Relaxed surfaces of Y2CdTe (Cmcm)

Miller indices refer to the conventional cell with roughly a = 4.3 Å, b = 24.3 Å, c = 4.4 Å. A slab's termination, or an adsorbate's site, needn't be the most stable one. Unless it was free, the lattice is the bulk crystal's, which may come from another functional.

A (010) slab (2 Cd, 2 Te and 4 Y atoms, net moment 1.5 μB), relaxed in r2SCAN:
8
Lattice="4.267 0 0 0 4.4285 0 0 0 24.6392" pbc="T T F"
Te 0 1.107 7.475
Y 2.134 3.321 8.269
Y 0 1.107 10.656
Cd 2.134 3.321 11.361
Cd 2.134 1.107 13.278
Y 0 3.321 13.983
Y 2.134 1.107 16.37
Te 0 3.321 17.164

A (010) slab with H added as an adsorbate (4 Cd, 1 H, 4 Te and 8 Y atoms, net moment 2.1 μB), relaxed in r2SCAN with the first 8 atoms held:
17
Lattice="4.267 4.4285 0 -4.267 4.4285 0 0 0 24.6392" pbc="T T F"
Te 0 1.107 6.225
Te 0 5.536 6.225
Y -2.134 3.321 7.019
Y 2.134 3.321 7.019
Y 0 1.107 9.406
Y 0 5.536 9.406
Cd -2.134 3.321 10.111
Cd 2.134 3.321 10.111
Cd -2.183 5.536 12.06
Cd 2.183 5.536 12.06
Y 0 3.357 12.663
Y 0 7.714 12.663
Y -2.53 5.536 15.331
Y 2.53 5.536 15.331
Te 0 3.714 15.684
Te 0 7.357 15.684
H 0 1.107 16.527

A (010) slab with H added as an adsorbate (4 Cd, 1 H, 4 Te and 8 Y atoms, net moment 2.2 μB), relaxed in r2SCAN with the first 8 atoms held:
17
Lattice="4.267 4.4285 0 -4.267 4.4285 0 0 0 24.6392" pbc="T T F"
Te 0 1.107 6.225
Te 0 5.536 6.225
Y -2.134 3.321 7.019
Y 2.134 3.321 7.019
Y 0 1.107 9.406
Y 0 5.536 9.406
Cd -2.134 3.321 10.111
Cd 2.134 3.321 10.111
Cd -2.134 5.536 12.045
Cd 2.134 5.536 12.063
Y 0 3.321 12.68
Y 0 7.75 12.68
Y 2.134 5.536 15.186
Y -2.134 5.536 15.395
Te 0 3.321 15.811
Te 0 7.75 15.811
H -2.134 5.536 17.364

A (010) slab with H added as an adsorbate (4 Cd, 1 H, 4 Te and 8 Y atoms, net moment 1.8 μB), relaxed in r2SCAN with the first 8 atoms held:
17
Lattice="4.267 4.4285 0 -4.267 4.4285 0 0 0 24.6392" pbc="T T F"
Te 0 1.107 6.225
Te 0 5.536 6.225
Y -2.134 3.321 7.019
Y 2.134 3.321 7.019
Y 0 1.107 9.406
Y 0 5.536 9.406
Cd -2.134 3.321 10.111
Cd 2.134 3.321 10.111
Cd 2.133 5.407 12.017
Cd -2.134 5.664 12.017
Y -0.138 3.321 12.804
Y 0.139 7.75 12.807
H -2.13 3.321 13.877
Y -2.129 5.406 15.121
Y 2.138 5.665 15.121
Te 0.114 3.321 15.991
Te -0.103 7.75 15.996

A (010) slab with Cl added as an adsorbate (4 Cd, 1 Cl, 4 Te and 8 Y atoms, net moment 2.1 μB), relaxed in r2SCAN with the first 8 atoms held:
17
Lattice="4.267 4.4285 0 -4.267 4.4285 0 0 0 24.6392" pbc="T T F"
Te 0 1.107 6.225
Te 0 5.536 6.225
Y -2.134 3.321 7.019
Y 2.134 3.321 7.019
Y 0 1.107 9.406
Y 0 5.536 9.406
Cd -2.134 3.321 10.111
Cd 2.134 3.321 10.111
Cd -2.134 5.536 12.079
Cd 2.134 5.536 12.055
Y 0 3.321 12.659
Y 0 7.75 12.659
Y 2.134 5.536 15.154
Y -2.134 5.536 15.595
Te 0 3.321 15.748
Te 0 7.75 15.748
Cl -2.134 5.536 18.054

A (010) slab (4 Cd, 4 Te and 8 Y atoms, net moment 2.8 μB), relaxed in r2SCAN with the first 8 atoms held:
16
Lattice="4.267 4.4285 0 -4.267 4.4285 0 0 0 24.6392" pbc="T T F"
Te 0 1.107 6.225
Te 0 5.536 6.225
Y -2.134 3.321 7.019
Y 2.134 3.321 7.019
Y 0 1.107 9.406
Y 0 5.536 9.406
Cd -2.134 3.321 10.111
Cd 2.134 3.321 10.111
Cd -2.134 5.536 12.028
Cd 2.134 5.536 12.025
Y 0 3.321 12.74
Y 0 7.75 12.74
Y -2.134 5.536 15.123
Y 2.134 5.536 15.118
Te 0 3.321 15.921
Te 0 7.75 15.921
